Relaxed crystal structures

DyNiC2 (Amm2), relaxed in r2SCAN:
{"group": "Amm2", "cell": {"a": 3.594, "b": 4.478, "c": 5.978}, "sites": [["Dy", "2a", 0, 0, 0], ["Ni", "2b", 0.5, 0, 0.3903], ["C", "4e", 0.5, 0.1527, 0.6999]]}

DyScNi4 (F-43m), relaxed in r2SCAN:
{"group": "F-43m", "cell": {"a": 6.969}, "sites": [["Dy", "4a", 0, 0, 0], ["Sc", "4c", 0.25, 0.25, 0.25], ["Ni", "16e", 0.6244, 0.6244, 0.6244]]}

CaDyNi4 (F-43m), relaxed in r2SCAN:
{"group": "F-43m", "cell": {"a": 7.087}, "sites": [["Dy", "4a", 0, 0, 0], ["Ca", "4c", 0.25, 0.25, 0.25], ["Ni", "16e", 0.6251, 0.6251, 0.6251]]}

LaDyNi4 (F-43m), relaxed in r2SCAN:
{"group": "F-43m", "cell": {"a": 7.197}, "sites": [["Dy", "4a", 0, 0, 0], ["La", "4c", 0.25, 0.25, 0.25], ["Ni", "16e", 0.626, 0.626, 0.626]]}

DyMgCoNi3 (R3m), relaxed in r2SCAN:
{"group": "R3m", "cell": {"a": 4.98, "c": 11.811}, "sites": [["Dy", "3a", 0, 0, 0], ["Mg", "3a", 0, 0, 0.2526], ["Co", "3a", 0, 0, 0.6271], ["Ni", "9b", 0.4987, 0.5013, 0.1258]]}

DyMgCo3Ni (R3m), relaxed in r2SCAN:
{"group": "R3m", "cell": {"a": 4.832, "c": 12.664}, "sites": [["Dy", "3a", 0, 0, 0], ["Mg", "3a", 0, 0, 0.2431], ["Ni", "3a", 0, 0, 0.6216], ["Co", "9b", 0.5002, 0.4998, 0.1249]]}
